Relaxed structures from a DFT study of the etch step *PtF + *F → PtF2(g) (the Pt is an adatom, and takes F from the terrace) on Pt(111) with 3.7 F per nm² on its terrace

They can include metastable forms and reference structures, such as a clean host or a free molecule. Learned potentials proposed many of the starting structures, and made any amorphous part.

A slab (F5Pt65), relaxed in r2SCAN+rVV10 with the first 32 atoms held:
70
Lattice="11.1024 0 0 -5.5512 9.615 0 0 0 22.5" pbc="T T F"
Pt 0 1.603 6
Pt 2.776 1.603 6
Pt 5.551 1.603 6
Pt 8.327 1.603 6
Pt -1.388 4.006 6
Pt 1.388 4.006 6
Pt 4.163 4.006 6
Pt 6.939 4.006 6
Pt -2.776 6.41 6
Pt 0 6.41 6
Pt 2.776 6.41 6
Pt 5.551 6.41 6
Pt -4.163 8.814 6
Pt -1.388 8.814 6
Pt 1.388 8.814 6
Pt 4.163 8.814 6
Pt 1.388 0.801 8.266
Pt 4.163 0.801 8.266
Pt 6.939 0.801 8.266
Pt 9.715 0.801 8.266
Pt 0 3.205 8.266
Pt 2.776 3.205 8.266
Pt 5.551 3.205 8.266
Pt 8.327 3.205 8.266
Pt -1.388 5.609 8.266
Pt 1.388 5.609 8.266
Pt 4.163 5.609 8.266
Pt 6.939 5.609 8.266
Pt -2.776 8.012 8.266
Pt 0 8.012 8.266
Pt 2.776 8.012 8.266
Pt 5.551 8.012 8.266
Pt 0.015 0.056 10.509
Pt 2.761 0.056 10.509
Pt 5.563 0.056 10.52
Pt 8.315 0.056 10.52
Pt -1.389 2.452 10.486
Pt 4.165 2.452 10.486
Pt 0.006 4.849 10.495
Pt 2.769 4.849 10.495
Pt -2.787 4.856 10.49
Pt 5.562 4.856 10.49
Pt -1.364 7.242 10.508
Pt 4.14 7.242 10.508
Pt -4.163 7.275 10.507
Pt 1.388 7.268 10.52
Pt 6.939 2.44 10.633
Pt 1.388 2.453 10.671
Pt -1.412 8.926 12.709
Pt 4.187 8.926 12.71
Pt -0.002 1.821 12.833
Pt 2.778 1.821 12.833
Pt 5.585 1.849 12.825
Pt 8.293 1.849 12.824
Pt -1.41 4.214 12.764
Pt 1.388 4.183 12.845
Pt 4.186 4.214 12.764
Pt 6.939 4.25 12.848
Pt -2.793 6.559 12.789
Pt -0.056 6.58 12.81
Pt 2.832 6.58 12.81
Pt 5.569 6.559 12.789
Pt -4.164 8.974 12.819
Pt 1.388 8.987 12.808
F 4.177 1.573 14.436
F 9.702 1.573 14.436
Pt 1.387 5.821 14.753
F 1.387 8.932 14.756
F -4.165 8.975 14.76
F 1.385 5.885 16.623

A slab (F5Pt65), relaxed in r2SCAN+rVV10 with the first 32 atoms held:
70
Lattice="11.1024 0 0 -5.5512 9.615 0 0 0 22.5" pbc="T T F"
Pt 0 1.603 6
Pt 2.776 1.603 6
Pt 5.551 1.603 6
Pt 8.327 1.603 6
Pt -1.388 4.006 6
Pt 1.388 4.006 6
Pt 4.163 4.006 6
Pt 6.939 4.006 6
Pt -2.776 6.41 6
Pt 0 6.41 6
Pt 2.776 6.41 6
Pt 5.551 6.41 6
Pt -4.163 8.814 6
Pt -1.388 8.814 6
Pt 1.388 8.814 6
Pt 4.163 8.814 6
Pt 1.388 0.801 8.266
Pt 4.163 0.801 8.266
Pt 6.939 0.801 8.266
Pt 9.715 0.801 8.266
Pt 0 3.205 8.266
Pt 2.776 3.205 8.266
Pt 5.551 3.205 8.266
Pt 8.327 3.205 8.266
Pt -1.388 5.609 8.266
Pt 1.388 5.609 8.266
Pt 4.163 5.609 8.266
Pt 6.939 5.609 8.266
Pt -2.776 8.012 8.266
Pt 0 8.012 8.266
Pt 2.776 8.012 8.266
Pt 5.551 8.012 8.266
Pt 0.002 0.065 10.482
Pt 2.774 0.064 10.482
Pt 5.564 0.061 10.525
Pt 8.314 0.061 10.525
Pt -1.388 2.46 10.491
Pt 4.164 2.46 10.491
Pt -2.798 4.861 10.525
Pt 0.007 4.858 10.488
Pt 2.769 4.858 10.488
Pt 5.574 4.862 10.525
Pt -1.362 7.248 10.504
Pt 4.137 7.248 10.505
Pt -4.164 7.275 10.49
Pt 1.388 7.274 10.522
Pt 6.939 2.449 10.649
Pt 1.388 2.455 10.668
Pt -1.387 4.228 12.745
Pt 4.163 4.228 12.745
Pt -1.434 8.943 12.723
Pt 4.21 8.943 12.723
Pt 0.01 1.807 12.84
Pt 2.766 1.807 12.84
Pt 5.572 1.845 12.819
Pt 8.306 1.845 12.818
Pt 1.388 4.189 12.838
Pt -2.795 6.615 12.794
Pt -0.06 6.603 12.812
Pt 2.835 6.602 12.814
Pt 5.571 6.615 12.794
Pt -4.164 8.987 12.779
Pt 1.388 8.998 12.81
Pt 6.939 4.269 12.906
F 4.183 1.601 14.445
F 9.697 1.603 14.445
Pt 1.386 5.829 14.747
F 6.94 4.245 14.841
F 1.392 8.935 14.757
F 1.38 5.906 16.616

A slab (F5Pt65), relaxed in r2SCAN+rVV10 with the first 32 atoms held:
70
Lattice="11.1024 0 0 -5.5512 9.615 0 0 0 22.5" pbc="T T F"
Pt 0 1.603 6
Pt 2.776 1.603 6
Pt 5.551 1.603 6
Pt 8.327 1.603 6
Pt -1.388 4.006 6
Pt 1.388 4.006 6
Pt 4.163 4.006 6
Pt 6.939 4.006 6
Pt -2.776 6.41 6
Pt 0 6.41 6
Pt 2.776 6.41 6
Pt 5.551 6.41 6
Pt -4.163 8.814 6
Pt -1.388 8.814 6
Pt 1.388 8.814 6
Pt 4.163 8.814 6
Pt 1.388 0.801 8.266
Pt 4.163 0.801 8.266
Pt 6.939 0.801 8.266
Pt 9.715 0.801 8.266
Pt 0 3.205 8.266
Pt 2.776 3.205 8.266
Pt 5.551 3.205 8.266
Pt 8.327 3.205 8.266
Pt -1.388 5.609 8.266
Pt 1.388 5.609 8.266
Pt 4.163 5.609 8.266
Pt 6.939 5.609 8.266
Pt -2.776 8.012 8.266
Pt 0 8.012 8.266
Pt 2.776 8.012 8.266
Pt 5.551 8.012 8.266
Pt 2.796 0.007 10.508
Pt -1.38 2.406 10.519
Pt 4.154 2.396 10.524
Pt 6.932 2.404 10.472
Pt -2.76 4.795 10.526
Pt 0.006 4.792 10.525
Pt 2.787 4.803 10.501
Pt 5.554 4.822 10.519
Pt -1.35 7.192 10.516
Pt 1.407 7.201 10.499
Pt 6.942 7.192 10.502
Pt -5.539 9.607 10.479
Pt 0.009 9.611 10.501
Pt 2.785 9.607 10.489
Pt 1.384 2.399 10.606
Pt 4.163 7.218 10.616
Pt 8.276 1.6 12.717
Pt -4.076 8.771 12.729
Pt 0.111 1.575 12.772
Pt 5.593 1.578 12.791
Pt -1.378 3.977 12.817
Pt 1.443 3.985 12.816
Pt 4.219 3.973 12.78
Pt 6.953 3.967 12.777
Pt -2.74 6.405 12.776
Pt -0.009 6.434 12.81
Pt 2.828 6.402 12.83
Pt 4.223 8.746 12.782
Pt -1.339 8.792 12.792
Pt 1.413 8.806 12.774
Pt 2.874 1.574 12.877
Pt 5.624 6.349 12.874
F 10.243 0.505 14.375
Pt 1.393 5.61 14.749
F 2.863 1.53 14.813
F -1.339 3.965 14.763
F 5.672 6.373 14.81
F 1.386 5.729 16.614

A slab (F3Pt64), relaxed in r2SCAN+rVV10 with the first 32 atoms held:
67
Lattice="11.1024 0 0 -5.5512 9.615 0 0 0 22.5" pbc="T T F"
Pt 0 1.603 6
Pt 2.776 1.603 6
Pt 5.551 1.603 6
Pt 8.327 1.603 6
Pt -1.388 4.006 6
Pt 1.388 4.006 6
Pt 4.163 4.006 6
Pt 6.939 4.006 6
Pt -2.776 6.41 6
Pt 0 6.41 6
Pt 2.776 6.41 6
Pt 5.551 6.41 6
Pt -4.163 8.814 6
Pt -1.388 8.814 6
Pt 1.388 8.814 6
Pt 4.163 8.814 6
Pt 1.388 0.801 8.266
Pt 4.163 0.801 8.266
Pt 6.939 0.801 8.266
Pt 9.715 0.801 8.266
Pt 0 3.205 8.266
Pt 2.776 3.205 8.266
Pt 5.551 3.205 8.266
Pt 8.327 3.205 8.266
Pt -1.388 5.609 8.266
Pt 1.388 5.609 8.266
Pt 4.163 5.609 8.266
Pt 6.939 5.609 8.266
Pt -2.776 8.012 8.266
Pt 0 8.012 8.266
Pt 2.776 8.012 8.266
Pt 5.551 8.012 8.266
Pt -1.374 2.4 10.527
Pt 4.174 2.407 10.494
Pt 6.94 2.401 10.48
Pt -2.754 4.794 10.526
Pt 0.01 4.792 10.533
Pt 2.792 4.803 10.494
Pt 5.554 4.824 10.528
Pt -1.366 7.207 10.497
Pt 1.409 7.2 10.493
Pt 6.946 7.19 10.518
Pt -5.534 9.607 10.49
Pt -2.746 9.612 10.493
Pt 0.015 9.612 10.504
Pt 2.788 9.604 10.491
Pt 1.383 2.378 10.558
Pt 4.187 7.232 10.59
Pt 8.276 1.6 12.712
Pt -4.054 8.79 12.739
Pt 0.153 1.591 12.781
Pt 2.88 1.579 12.809
Pt 5.573 1.577 12.798
Pt -1.34 3.984 12.826
Pt 1.474 4.011 12.79
Pt 4.198 3.964 12.797
Pt 6.955 3.976 12.768
Pt -2.702 6.405 12.77
Pt 0.054 6.41 12.786
Pt 2.784 6.363 12.796
Pt 4.219 8.724 12.774
Pt -1.325 8.789 12.803
Pt 1.418 8.788 12.777
Pt 5.614 6.349 12.871
F 10.205 0.523 14.355
F -1.372 3.929 14.767
F 5.646 6.391 14.81

A slab (F3Pt64), relaxed in r2SCAN+rVV10 with the first 32 atoms held:
67
Lattice="11.1024 0 0 -5.5512 9.615 0 0 0 22.5" pbc="T T F"
Pt 0 1.603 6
Pt 2.776 1.603 6
Pt 5.551 1.603 6
Pt 8.327 1.603 6
Pt -1.388 4.006 6
Pt 1.388 4.006 6
Pt 4.163 4.006 6
Pt 6.939 4.006 6
Pt -2.776 6.41 6
Pt 0 6.41 6
Pt 2.776 6.41 6
Pt 5.551 6.41 6
Pt -4.163 8.814 6
Pt -1.388 8.814 6
Pt 1.388 8.814 6
Pt 4.163 8.814 6
Pt 1.388 0.801 8.266
Pt 4.163 0.801 8.266
Pt 6.939 0.801 8.266
Pt 9.715 0.801 8.266
Pt 0 3.205 8.266
Pt 2.776 3.205 8.266
Pt 5.551 3.205 8.266
Pt 8.327 3.205 8.266
Pt -1.388 5.609 8.266
Pt 1.388 5.609 8.266
Pt 4.163 5.609 8.266
Pt 6.939 5.609 8.266
Pt -2.776 8.012 8.266
Pt 0 8.012 8.266
Pt 2.776 8.012 8.266
Pt 5.551 8.012 8.266
Pt 2.775 0.003 10.498
Pt 5.552 0.015 10.524
Pt -1.385 2.417 10.52
Pt 1.393 2.405 10.492
Pt 4.175 2.402 10.534
Pt 6.929 2.401 10.521
Pt -2.762 4.803 10.525
Pt -0.008 4.802 10.534
Pt 2.777 4.809 10.488
Pt 5.55 4.812 10.492
Pt -4.163 7.212 10.498
Pt -1.385 7.213 10.497
Pt 1.387 7.209 10.491
Pt 4.163 7.224 10.534
Pt 2.786 9.61 10.521
Pt 5.541 9.609 10.525
Pt 8.329 1.607 12.749
Pt 0.03 1.605 12.765
Pt 2.764 1.608 12.777
Pt 5.546 1.607 12.847
Pt -1.38 4.017 12.846
Pt 1.412 4.012 12.779
Pt 4.154 4.028 12.779
Pt 6.93 4.035 12.765
Pt -2.784 6.433 12.78
Pt 0.011 6.426 12.777
Pt 2.769 6.395 12.779
Pt 5.56 6.401 12.779
Pt -4.139 8.819 12.78
Pt -1.396 8.798 12.779
Pt 1.376 8.796 12.764
Pt 4.17 8.811 12.847
F 5.588 1.59 14.789
F -1.381 3.975 14.787
F 4.142 8.861 14.788

A slab (F3Pt64), relaxed in r2SCAN+rVV10 with the first 32 atoms held:
67
Lattice="11.1024 0 0 -5.5512 9.615 0 0 0 22.5" pbc="T T F"
Pt 0 1.603 6
Pt 2.776 1.603 6
Pt 5.551 1.603 6
Pt 8.327 1.603 6
Pt -1.388 4.006 6
Pt 1.388 4.006 6
Pt 4.163 4.006 6
Pt 6.939 4.006 6
Pt -2.776 6.41 6
Pt 0 6.41 6
Pt 2.776 6.41 6
Pt 5.551 6.41 6
Pt -4.163 8.814 6
Pt -1.388 8.814 6
Pt 1.388 8.814 6
Pt 4.163 8.814 6
Pt 1.388 0.801 8.266
Pt 4.163 0.801 8.266
Pt 6.939 0.801 8.266
Pt 9.715 0.801 8.266
Pt 0 3.205 8.266
Pt 2.776 3.205 8.266
Pt 5.551 3.205 8.266
Pt 8.327 3.205 8.266
Pt -1.388 5.609 8.266
Pt 1.388 5.609 8.266
Pt 4.163 5.609 8.266
Pt 6.939 5.609 8.266
Pt -2.776 8.012 8.266
Pt 0 8.012 8.266
Pt 2.776 8.012 8.266
Pt 5.551 8.012 8.266
Pt 0.001 0 10.499
Pt 2.78 0.011 10.523
Pt 8.323 0.011 10.523
Pt 1.401 2.402 10.524
Pt 4.157 2.4 10.52
Pt 6.948 2.399 10.521
Pt 9.704 2.402 10.523
Pt -2.774 4.809 10.502
Pt 0.001 4.808 10.493
Pt 2.775 4.809 10.502
Pt 5.552 4.815 10.52
Pt -1.388 7.212 10.493
Pt 1.388 7.212 10.493
Pt 4.171 7.203 10.523
Pt 6.931 7.202 10.524
Pt 0.001 9.614 10.502
Pt 0.001 1.613 12.758
Pt 2.775 1.603 12.848
Pt 5.552 1.6 12.764
Pt 8.328 1.603 12.848
Pt -1.373 4.03 12.777
Pt 1.376 4.03 12.778
Pt 4.162 4.008 12.764
Pt 6.943 4.009 12.765
Pt -2.748 6.411 12.778
Pt 0.001 6.411 12.797
Pt 2.749 6.411 12.777
Pt 5.552 6.412 12.848
Pt -4.155 8.809 12.758
Pt -1.374 8.791 12.778
Pt 1.375 8.792 12.778
Pt 4.155 8.809 12.758
F 2.778 1.592 14.79
F 8.354 1.6 14.79
F 5.54 6.411 14.79

A slab (F5Pt65), relaxed in r2SCAN+rVV10 with the first 32 atoms held:
70
Lattice="11.1024 0 0 -5.5512 9.615 0 0 0 22.5" pbc="T T F"
Pt 0 1.603 6
Pt 2.776 1.603 6
Pt 5.551 1.603 6
Pt 8.327 1.603 6
Pt -1.388 4.006 6
Pt 1.388 4.006 6
Pt 4.163 4.006 6
Pt 6.939 4.006 6
Pt -2.776 6.41 6
Pt 0 6.41 6
Pt 2.776 6.41 6
Pt 5.551 6.41 6
Pt -4.163 8.814 6
Pt -1.388 8.814 6
Pt 1.388 8.814 6
Pt 4.163 8.814 6
Pt 1.388 0.801 8.266
Pt 4.163 0.801 8.266
Pt 6.939 0.801 8.266
Pt 9.715 0.801 8.266
Pt 0 3.205 8.266
Pt 2.776 3.205 8.266
Pt 5.551 3.205 8.266
Pt 8.327 3.205 8.266
Pt -1.388 5.609 8.266
Pt 1.388 5.609 8.266
Pt 4.163 5.609 8.266
Pt 6.939 5.609 8.266
Pt -2.776 8.012 8.266
Pt 0 8.012 8.266
Pt 2.776 8.012 8.266
Pt 5.551 8.012 8.266
Pt 2.781 0.016 10.511
Pt -1.387 2.405 10.494
Pt 1.402 2.409 10.544
Pt 4.161 2.42 10.549
Pt 6.94 2.411 10.509
Pt 0.008 4.803 10.505
Pt 2.779 4.813 10.494
Pt 5.564 4.802 10.528
Pt 8.321 4.806 10.529
Pt -1.39 7.213 10.478
Pt 1.408 7.206 10.524
Pt 4.17 7.222 10.534
Pt 6.923 7.199 10.523
Pt -0.002 9.612 10.483
Pt 2.782 9.611 10.515
Pt 5.549 9.613 10.526
Pt -0.027 1.607 12.775
Pt 2.778 1.561 12.849
Pt 5.573 1.558 12.77
Pt 8.325 1.598 12.771
Pt 4.153 3.943 12.755
Pt -1.391 4.006 12.783
Pt 1.327 4.001 12.796
Pt 6.961 3.987 12.833
Pt -2.726 6.427 12.789
Pt -0.039 6.431 12.785
Pt 2.691 6.447 12.764
Pt 5.641 6.453 12.784
Pt -4.126 8.823 12.772
Pt -1.375 8.795 12.792
Pt 1.349 8.833 12.781
Pt 4.154 8.832 12.831
F 2.801 1.543 14.791
F 6.961 3.923 14.776
F 4.109 8.853 14.775
Pt 3.509 5.246 14.885
F 5.227 6.199 14.889
F 1.779 4.313 14.952

A slab (F5Pt65), relaxed in r2SCAN+rVV10 with the first 32 atoms held:
70
Lattice="11.1024 0 0 -5.5512 9.615 0 0 0 22.5" pbc="T T F"
Pt 0 1.603 6
Pt 2.776 1.603 6
Pt 5.551 1.603 6
Pt 8.327 1.603 6
Pt -1.388 4.006 6
Pt 1.388 4.006 6
Pt 4.163 4.006 6
Pt 6.939 4.006 6
Pt -2.776 6.41 6
Pt 0 6.41 6
Pt 2.776 6.41 6
Pt 5.551 6.41 6
Pt -4.163 8.814 6
Pt -1.388 8.814 6
Pt 1.388 8.814 6
Pt 4.163 8.814 6
Pt 1.388 0.801 8.266
Pt 4.163 0.801 8.266
Pt 6.939 0.801 8.266
Pt 9.715 0.801 8.266
Pt 0 3.205 8.266
Pt 2.776 3.205 8.266
Pt 5.551 3.205 8.266
Pt 8.327 3.205 8.266
Pt -1.388 5.609 8.266
Pt 1.388 5.609 8.266
Pt 4.163 5.609 8.266
Pt 6.939 5.609 8.266
Pt -2.776 8.012 8.266
Pt 0 8.012 8.266
Pt 2.776 8.012 8.266
Pt 5.551 8.012 8.266
Pt 2.775 0.014 10.505
Pt 5.549 0.001 10.488
Pt 8.34 0 10.518
Pt -1.387 2.407 10.493
Pt 1.397 2.408 10.54
Pt 4.161 2.414 10.549
Pt 6.941 2.4 10.487
Pt -2.77 4.811 10.5
Pt 0.007 4.813 10.547
Pt 2.779 4.806 10.5
Pt 5.553 4.806 10.498
Pt -1.378 7.208 10.507
Pt 1.398 7.203 10.546
Pt 4.169 7.226 10.529
Pt 6.925 7.2 10.514
Pt 5.549 9.614 10.526
Pt -0.036 1.601 12.777
Pt 2.782 1.562 12.845
Pt 5.588 1.585 12.786
Pt 8.312 1.622 12.792
Pt 4.184 3.935 12.759
Pt -1.433 3.981 12.794
Pt 1.32 3.982 12.791
Pt 6.957 3.992 12.777
Pt -2.762 6.404 12.786
Pt -0.042 6.436 12.845
Pt 2.723 6.437 12.752
Pt 5.635 6.428 12.785
Pt -4.136 8.817 12.773
Pt -1.387 8.814 12.773
Pt 4.155 8.832 12.833
Pt 1.367 8.861 12.769
F 2.805 1.533 14.788
F -0.058 6.493 14.788
F 4.135 8.839 14.777
F 1.771 4.25 14.905
Pt 3.493 5.202 14.885
F 5.225 6.127 14.931

A slab (F5Pt65), relaxed in r2SCAN+rVV10 with the first 32 atoms held:
70
Lattice="11.1024 0 0 -5.5512 9.615 0 0 0 22.5" pbc="T T F"
Pt 0 1.603 6
Pt 2.776 1.603 6
Pt 5.551 1.603 6
Pt 8.327 1.603 6
Pt -1.388 4.006 6
Pt 1.388 4.006 6
Pt 4.163 4.006 6
Pt 6.939 4.006 6
Pt -2.776 6.41 6
Pt 0 6.41 6
Pt 2.776 6.41 6
Pt 5.551 6.41 6
Pt -4.163 8.814 6
Pt -1.388 8.814 6
Pt 1.388 8.814 6
Pt 4.163 8.814 6
Pt 1.388 0.801 8.266
Pt 4.163 0.801 8.266
Pt 6.939 0.801 8.266
Pt 9.715 0.801 8.266
Pt 0 3.205 8.266
Pt 2.776 3.205 8.266
Pt 5.551 3.205 8.266
Pt 8.327 3.205 8.266
Pt -1.388 5.609 8.266
Pt 1.388 5.609 8.266
Pt 4.163 5.609 8.266
Pt 6.939 5.609 8.266
Pt -2.776 8.012 8.266
Pt 0 8.012 8.266
Pt 2.776 8.012 8.266
Pt 5.551 8.012 8.266
Pt 2.794 0.006 10.512
Pt 1.403 2.407 10.545
Pt 6.957 2.393 10.495
Pt 9.718 2.391 10.483
Pt 0.012 4.789 10.492
Pt 2.791 4.796 10.501
Pt 5.564 4.783 10.512
Pt -4.144 7.207 10.479
Pt -1.362 7.192 10.501
Pt 1.403 7.216 10.53
Pt 4.16 7.197 10.524
Pt -5.541 9.61 10.473
Pt 2.769 9.608 10.525
Pt 4.172 2.394 10.55
Pt -2.766 4.83 10.552
Pt -0.007 9.587 10.588
Pt 0.023 6.359 12.737
Pt -4.189 8.811 12.718
Pt 2.832 1.536 12.833
Pt 0 1.558 12.786
Pt 5.653 1.613 12.8
Pt 8.386 1.591 12.81
Pt -1.343 3.916 12.789
Pt 1.431 3.9 12.77
Pt 7.009 3.943 12.816
Pt 4.278 3.985 12.804
Pt -2.728 6.294 12.798
Pt 2.913 6.409 12.773
Pt 5.649 6.401 12.765
Pt -1.261 8.806 12.784
Pt 4.23 8.817 12.783
Pt 1.502 8.81 12.864
F -2.27 7.763 14.368
F 2.764 1.49 14.774
F 1.532 8.771 14.805
Pt 2.084 5.199 14.897
F 0.334 6.097 14.904
F 3.832 4.295 14.961
